Relaxed structures: R-3m Bi4Se3(0001) on R-3c Ga2O3(0001)

4 cells of Bi4Se3(0001) on 3 of Ga2O3(0001), with [2-1-10] along [10-10]; the film is strained by +1.0% and +1.0% in the plane and −1.5% along its normal. The learned potential PET-MAD placed the film on the substrate, for up to three pairs of terminations. DFT then relaxed up to 6 Å on each side of the interface, with the rest of the substrate held and the rest of the film rigid, and the same atoms of each slab alone.

The interface (16 Bi, 48 Ga, 72 O and 12 Se atoms), relaxed in r2SCAN+rVV10:
148
Lattice="0 8.6351 0 -7.4782 -4.3175 0 0 0 43.2" pbc="T T F"
Ga -2.493 -1.439 6.76
Ga -4.986 2.878 6.76
Ga 0 2.878 6.76
O -5.712 -1.377 6.894
O -3.431 0.06 6.895
O -5.817 1.317 6.896
O -0.831 1.317 6.896
O -3.219 2.94 6.894
O -5.924 4.377 6.895
O -0.939 4.377 6.895
O -3.324 5.635 6.896
O -0.726 7.258 6.894
Ga -4.987 -2.879 7.784
Ga -2.494 1.438 7.784
Ga -0.001 5.756 7.784
Ga -4.986 0 8.137
Ga -0.001 0 8.137
Ga -2.493 4.318 8.137
O -6.526 -2.884 9.135
O -4.22 -1.541 9.134
O -6.703 0.106 9.134
O -1.718 0.107 9.134
O -4.033 1.434 9.135
O -6.713 2.776 9.134
O -1.727 2.776 9.134
O -4.21 4.424 9.134
O -1.54 5.751 9.135
Ga -2.494 -1.439 9.991
Ga -4.986 2.879 9.991
Ga -0.001 2.879 9.991
Ga -4.986 -2.878 10.553
Ga -2.493 1.44 10.553
Ga 0 5.757 10.553
O -5.966 -1.439 11.385
O -3.249 -0.129 11.385
O -5.742 1.568 11.385
O -0.756 1.568 11.385
O -3.473 2.878 11.385
O -5.742 4.188 11.385
O -0.756 4.188 11.385
O -3.249 5.886 11.385
O -0.98 7.196 11.385
Ga -4.986 0 12.209
Ga 0 0 12.209
Ga -2.493 4.318 12.209
Ga -2.493 -1.439 12.797
Ga -4.986 2.878 12.797
Ga 0 2.878 12.797
O -6.722 -3.008 13.621
O -4.229 -1.31 13.621
O -6.498 0 13.621
O -1.513 0 13.621
O -4.229 1.31 13.621
O -6.722 3.008 13.621
O -1.736 3.008 13.621
O -4.005 4.318 13.621
O -1.736 5.628 13.621
Ga -4.986 -2.878 14.446
Ga -2.493 1.439 14.446
Ga 0 5.757 14.446
Ga -4.986 0 15.034
Ga 0 0 15.034
Ga -2.493 4.318 15.034
O -5.742 -1.568 15.858
O -3.249 0.129 15.858
O -5.966 1.439 15.858
O -0.98 1.439 15.858
O -3.249 2.749 15.858
O -5.742 4.447 15.858
O -0.756 4.447 15.858
O -3.473 5.757 15.858
O -0.756 7.067 15.858
Ga -2.493 -1.439 16.683
Ga -4.986 2.878 16.683
Ga 0 2.878 16.683
Ga -4.986 -2.878 17.271
Ga -2.493 1.439 17.271
Ga 0 5.757 17.271
O -6.721 -2.754 18.092
O -4.006 -1.434 18.087
O -6.719 -0.127 18.093
O -1.733 -0.132 18.087
O -4.234 1.558 18.092
O -6.505 2.887 18.091
O -1.518 2.881 18.091
O -4.219 4.189 18.092
O -1.74 5.883 18.087
Ga -4.988 -0.008 18.916
Ga -0.006 0.004 18.915
Ga -2.487 4.32 18.915
Ga -2.494 -1.439 19.473
Ga -4.986 2.878 19.459
Ga -0.001 2.877 19.504
O -5.735 -1.331 20.31
O -5.759 1.345 20.345
O -0.779 1.31 20.312
O -3.273 2.974 20.345
O -5.928 4.312 20.345
O -0.966 4.335 20.311
O -3.433 -0.001 20.357
O -3.269 5.662 20.355
O -0.779 7.292 20.356
Ga -5.001 -2.865 21.324
Ga -2.474 1.444 21.326
Ga -0.006 5.737 21.325
Ga -5.01 -0.019 21.675
Ga -0.004 0.027 21.675
Ga -2.466 4.304 21.672
O -6.549 -2.916 22.541
O -6.668 0.104 22.541
O -1.745 2.809 22.542
O -4.269 -1.5 22.599
O -1.657 0.125 22.601
O -4.053 1.368 22.559
O -6.758 2.823 22.559
Ga -4.985 2.877 22.573
O -4.145 4.439 22.554
O -1.556 5.686 22.598
Ga -2.495 7.193 22.657
Ga -0.001 2.877 23.048
Bi -3.714 0.67 25.528
Bi -3.754 5.027 25.526
Bi -0.036 7.139 25.524
Bi -7.475 -1.446 25.831
Bi -6.157 0.797 27.312
Bi -2.597 2.86 27.303
Bi -6.207 4.914 27.297
Bi -2.499 7.157 27.311
Se -4.957 -1.41 29.816
Se -1.218 0.747 29.82
Se -4.955 2.908 29.837
Se -1.213 5.065 29.817
Bi -7.446 -1.41 31.324
Bi -3.707 0.749 31.324
Bi -7.446 2.908 31.324
Bi -3.707 5.066 31.324
Se -6.202 -3.565 33.124
Se -2.463 -1.406 33.124
Se -6.202 0.753 33.124
Se -2.463 2.912 33.124
Bi -4.957 -1.399 34.996
Bi -1.218 0.759 34.996
Bi -4.957 2.918 34.996
Bi -1.218 5.077 34.996
Se -7.451 -1.402 36.433
Se -3.712 0.757 36.433
Se -7.451 2.916 36.433
Se -3.712 5.074 36.433

The strained slab of R-3m Bi4Se3(0001) alone (16 Bi and 12 Se atoms), relaxed in r2SCAN+rVV10:
28
Lattice="0 8.6351 0 -7.4782 -4.3175 0 0 0 24" pbc="T T F"
Bi -3.742 0.689 6.596
Bi -0.003 2.848 6.596
Bi -3.742 5.007 6.596
Bi -0.003 7.165 6.596
Bi -6.233 0.692 8.291
Bi -2.494 2.851 8.29
Bi -6.233 5.01 8.29
Bi -2.494 7.169 8.291
Se -4.972 -1.442 10.821
Se -1.233 0.717 10.821
Se -4.972 2.875 10.821
Se -1.233 5.034 10.821
Bi -7.465 -1.444 12.316
Bi -3.725 0.714 12.316
Bi -7.465 2.873 12.316
Bi -3.725 5.032 12.316
Se -6.22 0.718 14.116
Se -2.481 2.877 14.116
Se -6.22 5.036 14.116
Se -2.481 7.195 14.116
Bi -4.976 -1.434 15.988
Bi -1.237 0.725 15.988
Bi -4.976 2.884 15.988
Bi -1.237 5.042 15.988
Se -7.47 -1.436 17.425
Se -3.731 0.722 17.425
Se -7.47 2.881 17.425
Se -3.731 5.04 17.425

The interface (16 Bi, 48 Ga, 72 O and 12 Se atoms), relaxed in r2SCAN+rVV10:
148
Lattice="0 8.6351 0 -7.4782 -4.3175 0 0 0 43.2" pbc="T T F"
Ga -2.493 -1.439 6.806
Ga -4.986 2.878 6.806
Ga 0 2.878 6.806
O -5.712 -1.377 6.939
O -3.431 0.06 6.94
O -5.817 1.317 6.941
O -0.831 1.317 6.941
O -3.219 2.94 6.939
O -5.924 4.377 6.94
O -0.939 4.377 6.94
O -3.324 5.635 6.941
O -0.726 7.258 6.939
Ga -4.987 -2.879 7.829
Ga -2.494 1.438 7.829
Ga -0.001 5.756 7.829
Ga -4.986 0 8.183
Ga -0.001 0 8.183
Ga -2.493 4.318 8.183
O -6.526 -2.884 9.18
O -4.22 -1.541 9.179
O -6.703 0.106 9.179
O -1.718 0.107 9.179
O -4.033 1.434 9.18
O -6.713 2.776 9.179
O -1.727 2.776 9.179
O -4.21 4.424 9.179
O -1.54 5.751 9.18
Ga -2.494 -1.439 10.036
Ga -4.986 2.879 10.036
Ga -0.001 2.879 10.036
Ga -4.986 -2.878 10.599
Ga -2.493 1.44 10.599
Ga 0 5.757 10.599
O -5.966 -1.439 11.43
O -3.249 -0.129 11.43
O -5.742 1.568 11.43
O -0.756 1.568 11.43
O -3.473 2.878 11.43
O -5.742 4.188 11.43
O -0.756 4.188 11.43
O -3.249 5.886 11.43
O -0.98 7.196 11.43
Ga -4.986 0 12.254
Ga 0 0 12.254
Ga -2.493 4.318 12.254
Ga -2.493 -1.439 12.842
Ga -4.986 2.878 12.842
Ga 0 2.878 12.842
O -6.722 -3.008 13.667
O -4.229 -1.31 13.667
O -6.498 0 13.667
O -1.513 0 13.667
O -4.229 1.31 13.667
O -6.722 3.008 13.667
O -1.736 3.008 13.667
O -4.005 4.318 13.667
O -1.736 5.628 13.667
Ga -4.986 -2.878 14.491
Ga -2.493 1.439 14.491
Ga 0 5.757 14.491
Ga -4.986 0 15.079
Ga 0 0 15.079
Ga -2.493 4.318 15.079
O -5.742 -1.568 15.903
O -3.249 0.129 15.903
O -5.966 1.439 15.903
O -0.98 1.439 15.903
O -3.249 2.749 15.903
O -5.742 4.447 15.903
O -0.756 4.447 15.903
O -3.473 5.757 15.903
O -0.756 7.067 15.903
Ga -2.493 -1.439 16.728
Ga -4.986 2.878 16.728
Ga 0 2.878 16.728
Ga -4.986 -2.878 17.316
Ga -2.493 1.439 17.316
Ga 0 5.757 17.316
O -6.728 -2.753 18.129
O -4.012 -1.429 18.135
O -6.715 -0.132 18.13
O -1.728 -0.129 18.132
O -4.231 1.564 18.135
O -6.5 2.883 18.132
O -1.514 2.885 18.129
O -4.224 4.189 18.135
O -1.743 5.877 18.132
Ga -4.99 0.005 18.968
Ga -7.475 4.318 18.962
Ga -2.493 4.312 18.966
Ga -2.496 -1.439 19.509
Ga -4.986 2.88 19.546
Ga 0.001 2.877 19.517
O -5.764 -1.341 20.401
O -3.442 0.003 20.388
O -5.763 1.318 20.366
O -0.776 1.345 20.393
O -3.247 2.985 20.371
O -5.947 4.334 20.366
O -0.945 4.314 20.391
O -3.272 5.656 20.386
O -0.771 7.296 20.373
Ga -7.467 1.444 21.369
Ga -2.506 1.451 21.38
Ga -4.99 5.743 21.382
Ga -4.99 0.024 21.733
Ga -7.462 4.312 21.719
Ga -2.512 4.302 21.729
O -6.543 -2.949 22.642
O -4.265 -1.496 22.605
Ga -2.496 -1.44 22.629
O -6.648 0.131 22.64
O -1.662 0.121 22.584
O -4.056 1.396 22.618
O -6.747 2.813 22.593
O -1.772 2.819 22.645
O -4.166 4.429 22.614
O -1.558 5.695 22.581
Ga -7.475 -1.439 22.688
Ga -4.997 2.881 23.02
Se -5.247 -1.405 25.561
Se -1.489 0.751 25.561
Se -5.194 2.908 25.589
Se -1.491 5.071 25.568
Bi -3.951 0.71 26.99
Bi -3.939 5.115 26.987
Bi -0.313 7.241 26.992
Bi -0.226 2.913 27.088
Se -6.48 -3.564 28.892
Se -2.713 -1.409 28.851
Se -6.471 0.746 28.891
Se -2.747 2.912 28.893
Bi -5.215 -1.392 30.711
Bi -1.476 0.767 30.711
Bi -5.215 2.926 30.711
Bi -1.476 5.085 30.711
Se -3.97 0.768 32.19
Se -0.231 2.927 32.19
Se -3.97 5.086 32.19
Se -0.231 7.245 32.19
Bi -6.46 -3.551 34.724
Bi -2.721 -1.392 34.724
Bi -6.46 0.766 34.724
Bi -2.721 2.925 34.724
Bi -5.215 -1.392 36.447
Bi -1.476 0.767 36.447
Bi -5.215 2.925 36.447
Bi -1.476 5.084 36.447

The strained slab of R-3m Bi4Se3(0001) alone (16 Bi and 12 Se atoms), relaxed in r2SCAN+rVV10:
28
Lattice="0 8.6351 0 -7.4782 -4.3175 0 0 0 24" pbc="T T F"
Se -5.239 -1.417 6.55
Se -1.5 0.742 6.55
Se -5.239 2.901 6.55
Se -1.5 5.059 6.55
Bi -3.988 0.749 7.992
Bi -0.249 2.908 7.992
Bi -3.988 5.066 7.992
Bi -0.249 7.225 7.992
Se -6.488 -3.58 9.863
Se -2.748 -1.421 9.863
Se -6.488 0.738 9.863
Se -2.748 2.897 9.863
Bi -5.235 -1.412 11.688
Bi -1.496 0.747 11.688
Bi -5.235 2.905 11.688
Bi -1.496 5.064 11.688
Se -3.99 0.748 13.166
Se -0.251 2.906 13.166
Se -3.99 5.065 13.166
Se -0.251 7.224 13.166
Bi -6.481 -3.572 15.7
Bi -2.742 -1.413 15.7
Bi -6.481 0.746 15.7
Bi -2.742 2.904 15.7
Bi -5.235 -1.413 17.423
Bi -1.496 0.746 17.423
Bi -5.235 2.905 17.423
Bi -1.496 5.064 17.423
